Relaxed structures from a DFT study of these cases:
- tetrakis(dimethylamido)hafnium adsorbed on a full inhibitor layer of trimethoxy(propyl)silane (bound by Si(nPr)(OMe)3 → SiC5H13O2* + CH3O*; 1.7 per nm²) on bare TiN(100)
- the reaction [CH3O]* + Hf(NMe2)4 → NMe2* + [CH3O]Hf(NMe2)3 (Hf(NMe2)4 = tetrakis(dimethylamido)hafnium) at a full inhibitor layer of trimethoxy(propyl)silane (bound by Si(nPr)(OMe)3 → SiC5H13O2* + CH3O*; 1.7 per nm²) on bare TiN(100)
- tetrakis(dimethylamido)hafnium adsorbed on a full inhibitor layer of trimethoxy(propyl)silane (bound by Si(nPr)(OMe)3 → SiC5H13O2* + CH3O*; 1.7 per nm²), less one molecule per cell, on bare TiN(100)
- the reaction [CH3O]* + Hf(NMe2)4 → NMe2* + [CH3O]Hf(NMe2)3 (Hf(NMe2)4 = tetrakis(dimethylamido)hafnium) at a full inhibitor layer of trimethoxy(propyl)silane (bound by Si(nPr)(OMe)3 → SiC5H13O2* + CH3O*; 1.7 per nm²), less one molecule per cell, on bare TiN(100)

They can include metastable forms and reference structures, such as a clean host or a free molecule. Learned potentials proposed many of the starting structures, and made any amorphous part.

A slab (C26H72HfN84O9Si3Ti80), relaxed in r2SCAN+rVV10 with the first 80 atoms held:
275
Lattice="13.3585 0 0 0 13.3585 0 0 0 30" pbc="T T F"
N 0 0 6
N 6.679 0 6
Ti 4.676 0.668 6
Ti 11.355 0.668 6
N 2.672 1.336 6
N 9.351 1.336 6
Ti 0.668 2.004 6
Ti 7.347 2.004 6
N 5.343 2.672 6
N 12.023 2.672 6
Ti 3.34 3.34 6
Ti 10.019 3.34 6
N 1.336 4.008 6
N 8.015 4.008 6
Ti 6.011 4.676 6
Ti 12.691 4.676 6
N 4.008 5.343 6
N 10.687 5.343 6
Ti 2.004 6.011 6
Ti 8.683 6.011 6
N 0 6.679 6
N 6.679 6.679 6
Ti 4.676 7.347 6
Ti 11.355 7.347 6
N 2.672 8.015 6
N 9.351 8.015 6
Ti 0.668 8.683 6
Ti 7.347 8.683 6
N 5.343 9.351 6
N 12.023 9.351 6
Ti 3.34 10.019 6
Ti 10.019 10.019 6
N 1.336 10.687 6
N 8.015 10.687 6
Ti 6.011 11.355 6
Ti 12.691 11.355 6
N 4.008 12.023 6
N 10.687 12.023 6
Ti 2.004 12.691 6
Ti 8.683 12.691 6
Ti 0 0 8.112
Ti 6.679 0 8.112
N 4.676 0.668 8.112
N 11.355 0.668 8.112
Ti 2.672 1.336 8.112
Ti 9.351 1.336 8.112
N 0.668 2.004 8.112
N 7.347 2.004 8.112
Ti 5.343 2.672 8.112
Ti 12.023 2.672 8.112
N 3.34 3.34 8.112
N 10.019 3.34 8.112
Ti 1.336 4.008 8.112
Ti 8.015 4.008 8.112
N 6.011 4.676 8.112
N 12.691 4.676 8.112
Ti 4.008 5.343 8.112
Ti 10.687 5.343 8.112
N 2.004 6.011 8.112
N 8.683 6.011 8.112
Ti 0 6.679 8.112
Ti 6.679 6.679 8.112
N 4.676 7.347 8.112
N 11.355 7.347 8.112
Ti 2.672 8.015 8.112
Ti 9.351 8.015 8.112
N 0.668 8.683 8.112
N 7.347 8.683 8.112
Ti 5.343 9.351 8.112
Ti 12.023 9.351 8.112
N 3.34 10.019 8.112
N 10.019 10.019 8.112
Ti 1.336 10.687 8.112
Ti 8.015 10.687 8.112
N 6.011 11.355 8.112
N 12.691 11.355 8.112
Ti 4.008 12.023 8.112
Ti 10.687 12.023 8.112
N 2.004 12.691 8.112
N 8.683 12.691 8.112
N 6.682 0.003 10.239
Ti 11.347 0.645 10.205
Ti 4.658 0.695 10.232
N 9.348 1.335 10.225
Ti 0.697 1.992 10.198
Ti 7.339 1.997 10.202
N 5.344 2.674 10.247
N 12.037 2.664 10.232
Ti 3.346 3.328 10.224
Ti 10.018 3.333 10.223
N 1.337 4.009 10.231
N 8.001 4.002 10.233
Ti 5.97 4.669 10.213
Ti 12.691 4.695 10.219
N 10.689 5.348 10.229
Ti 2.025 6.024 10.239
Ti 8.688 6.004 10.22
N 0.008 6.674 10.227
N 6.672 6.677 10.228
Ti 4.657 7.349 10.22
Ti 11.366 7.352 10.191
N 9.354 8.02 10.238
Ti 0.659 8.666 10.246
Ti 7.332 8.691 10.226
N 12.022 9.346 10.243
N 5.338 9.354 10.239
Ti 3.344 10.004 10.179
Ti 10.043 10.036 10.208
N 1.337 10.689 10.243
N 8.021 10.688 10.225
Ti 12.668 11.342 10.232
Ti 6.008 11.368 10.233
N 4.005 12.022 10.232
Ti 2.018 12.712 10.206
Ti 8.707 12.69 10.205
N 0.001 13.354 10.234
N 2.669 1.341 10.266
N 4.003 5.342 10.265
N 2.67 8.022 10.251
N 10.689 12.023 10.261
Ti 9.456 1.32 12.212
Ti 12.044 2.683 12.207
Ti 1.353 4.004 12.215
Ti 8.038 4.097 12.208
Ti 10.657 5.246 12.207
Ti 6.661 6.661 12.211
Ti 9.243 8.025 12.217
Ti 1.268 10.712 12.214
Ti 8.043 10.702 12.211
Ti 4.015 12.118 12.205
Ti 13.343 13.351 12.222
N 0.65 2.004 12.334
Ti 5.21 2.714 12.288
N 3.32 3.34 12.346
N 6.025 4.674 12.325
Ti 0.092 6.633 12.265
N 4.681 7.366 12.322
Ti 2.632 7.919 12.297
Ti 5.486 9.351 12.283
Ti 12.04 9.461 12.287
N 10.009 10.001 12.32
N 1.998 12.682 12.348
N 8.687 12.703 12.307
Ti 6.679 13.243 12.264
N 4.675 0.67 12.36
N 11.368 0.681 12.363
N 10.022 3.329 12.388
N 12.685 4.657 12.373
N 2.002 5.993 12.406
N 8.677 6.008 12.398
N 0.657 8.692 12.358
N 7.36 8.681 12.412
N 6.017 11.36 12.377
N 12.701 11.365 12.407
Ti 2.618 1.308 12.522
Ti 4.011 5.377 12.49
Ti 10.672 12.016 12.498
N 7.397 2.026 12.653
N 11.294 7.302 12.663
N 3.326 10.076 12.698
Si 7.11 1.861 14.313
Si 11.64 7.392 14.316
O 2.547 1.382 14.421
O 4.177 5.44 14.41
Si 3.512 9.826 14.361
O 10.473 11.955 14.407
O 6.846 0.219 14.507
O 13.173 6.746 14.515
O 11.804 9.03 14.522
O 5.15 9.54 14.527
H 9.89 1.125 14.574
O 5.664 2.622 14.572
H 5.68 6.837 14.646
O 2.727 8.386 14.604
H 8.446 11.552 14.585
H 8.606 7.136 14.848
H 0.838 2.43 14.938
H 11.023 3.316 14.909
H 2.348 3.375 14.934
H 6.141 5.153 15
H 3.075 12.131 15.026
H 4.867 0.105 15.128
H 8.624 3.53 15.111
H 12.841 4.778 15.134
H 1.168 5.337 15.098
C 5.313 5.879 15.064
H 9.552 10.24 15.086
C 9.426 11.334 15.06
H 5.804 11.953 15.143
C 1.92 2.38 15.154
H 6.881 8.704 15.199
C 0.144 5.624 15.334
H 10.47 5.549 15.404
C 5.841 13.021 15.354
C 9.727 1.706 15.495
C 8.415 2.509 15.47
H 1.811 11.078 15.53
C 2.906 11.159 15.514
C 10.553 6.624 15.62
C 6.04 9.268 15.601
H 0.139 9.595 15.563
C 12.409 9.693 15.625
H 12.114 10.738 15.562
H 12.286 13.098 15.627
C 10.944 2.589 15.726
H 4.351 3.676 15.721
H 2.828 6.653 15.682
H 11.866 2.005 15.759
C 5 2.811 15.827
C 9.153 7.213 15.798
C 2.604 7.706 15.852
H 9.228 8.281 16.028
H 6.419 10.2 16.028
H 0.492 0.49 16.06
H 4.401 1.934 16.065
H 5.116 6.06 16.135
H 9.33 11.688 16.101
H 2.028 2.202 16.234
H 1.587 7.828 16.232
H 9.663 0.929 16.262
H 0.22 12.132 16.339
H 0.08 5.905 16.388
H 5.552 8.682 16.383
C 13.101 13.121 16.367
H 6.095 13.185 16.407
H 8.029 2.636 16.488
H 5.736 2.992 16.616
H 11.097 6.676 16.575
H 3.307 8.108 16.587
H 12.059 9.264 16.57
H 10.86 3.145 16.665
H 8.25 5.439 16.654
C 8.363 6.501 16.889
H 4.534 11.184 16.942
H 7.362 6.922 17.006
C 3.441 11.216 16.952
H 3.26 0.011 17.13
H 1.493 4.087 17.214
H 3.122 10.328 17.508
H 10.739 12.443 17.482
N 12.614 0.057 17.694
H 13.163 3.966 17.735
C 2.99 12.472 17.694
H 1.906 12.492 17.822
H 8.876 6.575 17.852
C 0.841 3.938 18.087
C 11.619 12.458 18.139
H 12.022 11.434 18.177
H 3.195 2.674 18.338
H 9.816 1.347 18.6
H 9.477 3.083 18.619
H 3.447 12.537 18.684
N 1.122 2.686 18.755
H 0.992 4.805 18.754
Hf 12.958 1.393 19.167
C 9.903 2.252 19.205
C 2.499 2.611 19.19
H 11.268 12.696 19.156
N 11.28 2.502 19.56
H 2.685 1.669 19.708
H 11.046 4.597 19.767
H 2.756 3.434 19.876
H 0.661 11.892 19.856
H 9.265 2.129 20.094
C 11.412 3.722 20.329
H 12.461 3.916 20.579
N 0.183 0.338 20.813
C 0.615 12.318 20.861
H 10.847 3.682 21.274
H 1.615 12.222 21.31
H 13.291 11.695 21.462
C 0.097 0.913 22.139
H 13.108 1.95 22.095
H 1.073 0.913 22.647
H 12.753 0.36 22.781

A slab (C26H72HfN84O9Si3Ti80), relaxed in r2SCAN+rVV10 with the first 80 atoms held:
275
Lattice="13.3585 0 0 0 13.3585 0 0 0 30" pbc="T T F"
N 0 0 6
N 6.679 0 6
Ti 4.676 0.668 6
Ti 11.355 0.668 6
N 2.672 1.336 6
N 9.351 1.336 6
Ti 0.668 2.004 6
Ti 7.347 2.004 6
N 5.343 2.672 6
N 12.023 2.672 6
Ti 3.34 3.34 6
Ti 10.019 3.34 6
N 1.336 4.008 6
N 8.015 4.008 6
Ti 6.011 4.676 6
Ti 12.691 4.676 6
N 4.008 5.343 6
N 10.687 5.343 6
Ti 2.004 6.011 6
Ti 8.683 6.011 6
N 0 6.679 6
N 6.679 6.679 6
Ti 4.676 7.347 6
Ti 11.355 7.347 6
N 2.672 8.015 6
N 9.351 8.015 6
Ti 0.668 8.683 6
Ti 7.347 8.683 6
N 5.343 9.351 6
N 12.023 9.351 6
Ti 3.34 10.019 6
Ti 10.019 10.019 6
N 1.336 10.687 6
N 8.015 10.687 6
Ti 6.011 11.355 6
Ti 12.691 11.355 6
N 4.008 12.023 6
N 10.687 12.023 6
Ti 2.004 12.691 6
Ti 8.683 12.691 6
Ti 0 0 8.112
Ti 6.679 0 8.112
N 4.676 0.668 8.112
N 11.355 0.668 8.112
Ti 2.672 1.336 8.112
Ti 9.351 1.336 8.112
N 0.668 2.004 8.112
N 7.347 2.004 8.112
Ti 5.343 2.672 8.112
Ti 12.023 2.672 8.112
N 3.34 3.34 8.112
N 10.019 3.34 8.112
Ti 1.336 4.008 8.112
Ti 8.015 4.008 8.112
N 6.011 4.676 8.112
N 12.691 4.676 8.112
Ti 4.008 5.343 8.112
Ti 10.687 5.343 8.112
N 2.004 6.011 8.112
N 8.683 6.011 8.112
Ti 0 6.679 8.112
Ti 6.679 6.679 8.112
N 4.676 7.347 8.112
N 11.355 7.347 8.112
Ti 2.672 8.015 8.112
Ti 9.351 8.015 8.112
N 0.668 8.683 8.112
N 7.347 8.683 8.112
Ti 5.343 9.351 8.112
Ti 12.023 9.351 8.112
N 3.34 10.019 8.112
N 10.019 10.019 8.112
Ti 1.336 10.687 8.112
Ti 8.015 10.687 8.112
N 6.011 11.355 8.112
N 12.691 11.355 8.112
Ti 4.008 12.023 8.112
Ti 10.687 12.023 8.112
N 2.004 12.691 8.112
N 8.683 12.691 8.112
N 6.681 0.003 10.231
Ti 11.355 0.643 10.204
Ti 4.659 0.692 10.229
N 9.348 1.336 10.233
Ti 0.694 1.991 10.203
Ti 7.339 1.996 10.17
N 12.037 2.664 10.231
Ti 3.35 3.33 10.219
Ti 10.021 3.335 10.228
N 1.339 4.009 10.23
N 8.004 3.998 10.241
Ti 5.979 4.67 10.211
Ti 12.692 4.691 10.224
N 10.691 5.349 10.233
Ti 2.023 6.026 10.242
Ti 8.69 6.002 10.223
N 0.006 6.674 10.235
N 6.673 6.677 10.23
Ti 4.656 7.351 10.219
Ti 11.364 7.352 10.188
N 2.669 8.023 10.25
N 9.353 8.019 10.243
Ti 7.329 8.691 10.229
N 12.022 9.347 10.244
N 5.334 9.354 10.245
Ti 3.342 10.003 10.157
Ti 10.043 10.034 10.212
N 1.338 10.689 10.244
N 8.02 10.686 10.225
Ti 12.669 11.347 10.237
Ti 6.004 11.364 10.23
N 4 12.019 10.236
Ti 2.012 12.713 10.216
Ti 8.702 12.687 10.201
N 0.003 13.355 10.231
N 2.671 1.341 10.267
N 5.348 2.672 10.25
N 4.006 5.343 10.263
Ti 0.658 8.667 10.251
N 10.687 12.023 10.26
Ti 9.45 1.319 12.212
Ti 12.041 2.682 12.217
Ti 1.357 4.005 12.216
Ti 8.044 4.088 12.222
Ti 10.659 5.246 12.215
Ti 6.666 6.66 12.215
Ti 9.239 8.025 12.224
Ti 1.273 10.711 12.216
Ti 8.04 10.701 12.212
Ti 4.007 12.111 12.211
Ti 13.346 13.352 12.236
N 4.676 0.67 12.35
N 11.363 0.681 12.342
N 0.659 2.005 12.32
Ti 5.229 2.718 12.289
N 3.338 3.345 12.324
N 6.034 4.669 12.315
Ti 0.088 6.629 12.273
N 4.68 7.368 12.316
Ti 2.629 7.913 12.299
Ti 5.475 9.348 12.292
Ti 12.037 9.469 12.289
N 10.006 10.006 12.333
N 8.678 12.704 12.299
Ti 6.666 13.232 12.259
N 10.028 3.327 12.404
N 12.69 4.658 12.373
N 2.005 5.992 12.411
N 8.678 6.006 12.405
N 0.654 8.69 12.363
N 7.354 8.682 12.415
N 6.009 11.352 12.371
N 12.699 11.366 12.408
N 2 12.691 12.366
Ti 2.639 1.318 12.509
Ti 4.023 5.374 12.472
Ti 10.663 12.026 12.491
N 7.427 2.019 12.723
N 11.289 7.308 12.679
N 3.308 10.083 12.749
Si 11.629 7.429 14.332
O 6.693 0.131 14.447
O 2.606 1.531 14.418
Si 7.094 1.76 14.359
O 4.242 5.431 14.387
Si 3.464 9.766 14.405
O 10.452 12.056 14.4
O 11.854 9.067 14.523
H 8.457 11.473 14.506
H 12.453 2.522 14.638
O 5.717 2.647 14.603
O 13.132 6.725 14.567
H 5.713 6.869 14.596
O 2.707 8.301 14.574
O 5.109 9.526 14.555
H 0.673 0.396 14.697
H 1.019 2.82 14.709
H 2.636 3.573 14.759
H 11.06 1.462 14.921
H 6.217 5.193 14.94
H 12.469 12.83 14.879
H 4.696 0.124 15.009
C 2.066 2.668 15.017
C 5.375 5.901 15.019
H 5.56 11.918 15.047
H 0.984 5.181 15.137
H 8.709 7.891 15.059
H 1.814 11.325 15.071
C 9.401 11.489 15.093
H 12.612 4.79 15.164
H 7.015 9.284 15.215
H 9.509 3.688 15.294
H 10.095 5.791 15.329
H 0.336 9.555 15.31
C 5.639 12.983 15.259
C 13.258 0.033 15.395
C 11.87 2.003 15.428
C 13.352 5.565 15.375
H 9.623 10.454 15.388
H 2.77 6.482 15.498
C 12.634 9.671 15.549
C 10.472 6.774 15.639
C 6.014 9.367 15.637
H 12.364 10.726 15.59
C 2.735 11.016 15.589
H 3.343 11.927 15.57
H 9.117 1.326 15.66
C 8.266 2.009 15.772
H 4.464 3.733 15.792
C 2.581 7.52 15.764
C 5.084 2.845 15.871
H 7.923 4.146 15.867
C 8.742 3.436 16.036
C 9.298 7.701 15.968
H 9.157 12.061 16.002
H 4.459 1.988 16.106
H 2.059 2.583 16.114
H 11.446 2.778 16.068
H 5.195 6.08 16.094
H 0.425 12.677 16.051
N 12.7 1.117 16.191
H 1.576 7.646 16.17
H 5.787 8.46 16.2
H 9.693 8.672 16.282
H 5.975 10.229 16.307
H 5.869 13.131 16.321
H 13.316 5.834 16.435
H 3.314 7.833 16.511
H 12.429 9.201 16.517
H 5.84 2.988 16.649
H 11.054 6.591 16.553
H 7.723 1.63 16.652
H 7.87 6.249 16.728
H 2.71 0.605 16.794
C 2.39 10.668 17.044
C 8.387 7.153 17.058
H 1.708 9.813 17.076
H 7.632 7.883 17.354
C 9.277 3.612 17.452
H 1.835 11.507 17.479
H 9.708 4.603 17.604
H 10.532 12.884 17.612
H 10.044 2.868 17.682
H 4.097 9.451 17.65
H 10.914 11.161 17.657
C 2.916 0.696 17.865
C 3.594 10.378 17.93
H 4.333 11.181 17.864
H 3.501 1.616 18.02
H 8.962 6.899 17.952
H 0.153 3.525 18.066
Hf 13.073 0.804 18.154
H 8.471 3.487 18.18
H 3.565 13.216 18.161
C 10.909 12.083 18.258
N 1.697 0.716 18.633
H 12.015 4.332 18.55
N 12.228 12.41 18.76
C 12.781 3.612 18.882
H 3.296 10.287 18.976
H 12.856 10.404 18.981
H 10.184 11.941 19.075
N 12.204 2.319 19.198
C 12.781 11.341 19.557
H 13.305 4.057 19.743
H 0.426 11.598 19.906
C 1.97 0.812 20.055
H 10.441 3.075 20.083
H 2.55 1.714 20.304
C 11.271 2.384 20.295
H 12.159 11.124 20.439
H 2.542 13.302 20.418
H 10.847 1.397 20.488
H 1.039 0.853 20.634
H 11.752 2.736 21.221

A slab (C18H48N80O9Si3Ti80), relaxed in r2SCAN+rVV10 with the first 80 atoms held:
238
Lattice="13.3585 0 0 0 13.3585 0 0 0 25" pbc="T T F"
N 0 0 6
N 6.679 0 6
Ti 4.676 0.668 6
Ti 11.355 0.668 6
N 2.672 1.336 6
N 9.351 1.336 6
Ti 0.668 2.004 6
Ti 7.347 2.004 6
N 5.343 2.672 6
N 12.023 2.672 6
Ti 3.34 3.34 6
Ti 10.019 3.34 6
N 1.336 4.008 6
N 8.015 4.008 6
Ti 6.011 4.676 6
Ti 12.691 4.676 6
N 4.008 5.343 6
N 10.687 5.343 6
Ti 2.004 6.011 6
Ti 8.683 6.011 6
N 0 6.679 6
N 6.679 6.679 6
Ti 4.676 7.347 6
Ti 11.355 7.347 6
N 2.672 8.015 6
N 9.351 8.015 6
Ti 0.668 8.683 6
Ti 7.347 8.683 6
N 5.343 9.351 6
N 12.023 9.351 6
Ti 3.34 10.019 6
Ti 10.019 10.019 6
N 1.336 10.687 6
N 8.015 10.687 6
Ti 6.011 11.355 6
Ti 12.691 11.355 6
N 4.008 12.023 6
N 10.687 12.023 6
Ti 2.004 12.691 6
Ti 8.683 12.691 6
Ti 0 0 8.112
Ti 6.679 0 8.112
N 4.676 0.668 8.112
N 11.355 0.668 8.112
Ti 2.672 1.336 8.112
Ti 9.351 1.336 8.112
N 0.668 2.004 8.112
N 7.347 2.004 8.112
Ti 5.343 2.672 8.112
Ti 12.023 2.672 8.112
N 3.34 3.34 8.112
N 10.019 3.34 8.112
Ti 1.336 4.008 8.112
Ti 8.015 4.008 8.112
N 6.011 4.676 8.112
N 12.691 4.676 8.112
Ti 4.008 5.343 8.112
Ti 10.687 5.343 8.112
N 2.004 6.011 8.112
N 8.683 6.011 8.112
Ti 0 6.679 8.112
Ti 6.679 6.679 8.112
N 4.676 7.347 8.112
N 11.355 7.347 8.112
Ti 2.672 8.015 8.112
Ti 9.351 8.015 8.112
N 0.668 8.683 8.112
N 7.347 8.683 8.112
Ti 5.343 9.351 8.112
Ti 12.023 9.351 8.112
N 3.34 10.019 8.112
N 10.019 10.019 8.112
Ti 1.336 10.687 8.112
Ti 8.015 10.687 8.112
N 6.011 11.355 8.112
N 12.691 11.355 8.112
Ti 4.008 12.023 8.112
Ti 10.687 12.023 8.112
N 2.004 12.691 8.112
N 8.683 12.691 8.112
N 6.682 0.002 10.23
Ti 11.347 0.645 10.201
Ti 4.658 0.694 10.231
N 9.35 1.336 10.229
Ti 0.698 1.994 10.198
Ti 7.341 1.995 10.2
N 12.037 2.665 10.234
Ti 3.348 3.329 10.225
Ti 10.019 3.336 10.224
N 1.337 4.008 10.232
N 8.002 4.001 10.238
Ti 5.974 4.671 10.214
Ti 12.691 4.696 10.219
N 10.689 5.35 10.233
Ti 2.024 6.022 10.24
Ti 8.689 6.004 10.223
N 0.005 6.673 10.232
N 6.673 6.676 10.231
Ti 4.656 7.345 10.221
Ti 11.363 7.354 10.186
N 2.668 8.019 10.246
N 9.354 8.02 10.241
Ti 0.657 8.663 10.245
Ti 7.333 8.688 10.228
N 12.021 9.347 10.238
N 5.339 9.351 10.239
Ti 3.343 10.002 10.194
Ti 10.043 10.037 10.208
N 1.335 10.69 10.235
N 8.021 10.687 10.227
Ti 12.665 11.345 10.223
Ti 6.007 11.367 10.227
N 4.003 12.022 10.226
Ti 2.017 12.715 10.203
Ti 8.708 12.689 10.209
N 0.001 13.357 10.231
N 2.67 1.343 10.266
N 5.347 2.674 10.253
N 4.004 5.34 10.266
N 10.688 12.024 10.26
Ti 9.457 1.319 12.212
Ti 12.046 2.686 12.208
Ti 1.354 4.004 12.217
Ti 8.039 4.095 12.217
Ti 10.658 5.25 12.214
Ti 6.663 6.66 12.216
Ti 9.243 8.023 12.223
Ti 1.264 10.714 12.2
Ti 8.046 10.7 12.21
Ti 4.009 12.118 12.196
Ti 13.344 13.355 12.217
N 0.654 2.005 12.34
Ti 5.23 2.713 12.287
N 3.328 3.337 12.349
N 6.027 4.672 12.322
Ti 0.083 6.63 12.271
N 4.678 7.363 12.323
Ti 2.628 7.911 12.289
Ti 5.482 9.35 12.281
Ti 12.04 9.468 12.282
N 10.009 10.009 12.33
N 1.997 12.682 12.341
N 8.686 12.701 12.327
Ti 6.67 13.232 12.257
N 4.674 0.672 12.355
N 11.37 0.687 12.353
N 10.027 3.329 12.394
N 12.686 4.659 12.373
N 1.999 5.989 12.41
N 8.678 6.008 12.408
N 0.655 8.691 12.353
N 7.359 8.682 12.417
N 6.012 11.353 12.367
N 12.703 11.37 12.392
Ti 2.626 1.313 12.524
Ti 4.014 5.367 12.497
Ti 10.676 12.024 12.517
N 7.399 2.022 12.665
N 11.291 7.312 12.688
N 3.317 10.065 12.654
Si 7.16 1.765 14.323
Si 11.638 7.455 14.338
Si 3.458 9.828 14.323
O 6.715 0.148 14.442
O 2.571 1.361 14.429
O 4.202 5.417 14.411
O 10.579 12.005 14.41
O 11.895 9.091 14.499
O 5.092 9.568 14.526
O 13.129 6.727 14.572
H 5.646 6.874 14.629
O 2.69 8.38 14.569
O 5.824 2.674 14.669
H 9.095 10.609 14.77
H 4.726 0.133 15.035
H 9.384 1.232 14.988
H 0.802 2.273 14.99
H 2.25 3.322 14.994
H 9.305 3.862 14.98
H 6.182 5.208 14.966
H 3.047 12.145 14.96
H 12.635 4.772 15.121
H 1.001 5.197 15.131
C 5.328 5.901 15.05
H 8.851 8.246 15.082
H 5.588 11.934 15.056
C 1.885 2.297 15.193
C 9.533 11.538 15.187
H 9.932 5.977 15.316
H 6.736 8.632 15.272
H 1.7 11.151 15.338
H 8.72 12.273 15.272
C 5.673 12.998 15.27
C 13.357 5.558 15.361
H 0.336 9.504 15.416
H 12.461 10.815 15.413
C 2.795 11.179 15.419
C 8.624 1.868 15.474
C 12.634 9.743 15.525
H 2.788 6.602 15.571
C 10.439 6.891 15.65
C 5.964 9.317 15.616
C 2.586 7.65 15.792
H 4.323 1.964 15.899
C 5.09 2.735 15.898
C 9.233 3.216 15.864
H 4.608 3.708 15.943
H 6.442 10.247 15.94
C 9.406 7.971 15.991
H 5.143 6.075 16.125
H 10.265 3.06 16.199
H 1.581 7.774 16.201
H 9.879 11.294 16.205
H 2.024 2.108 16.269
H 9.925 8.884 16.293
H 5.921 13.145 16.327
H 8.368 1.304 16.382
H 13.3 5.805 16.425
H 3.317 8.009 16.522
H 5.436 8.866 16.458
H 12.288 9.416 16.511
H 7.452 4.205 16.621
H 10.993 6.613 16.557
H 7.759 6.764 16.737
H 5.763 2.604 16.75
C 3.192 11.21 16.9
C 8.447 3.912 16.964
H 4.282 11.175 16.997
H 3.047 0 17.091
C 8.425 7.558 17.08
H 8.956 4.813 17.307
H 7.81 8.402 17.4
H 2.814 10.318 17.412
H 1.575 12.507 17.535
C 2.666 12.464 17.59
H 8.323 3.252 17.827
H 8.957 7.189 17.961
H 2.956 12.502 18.642
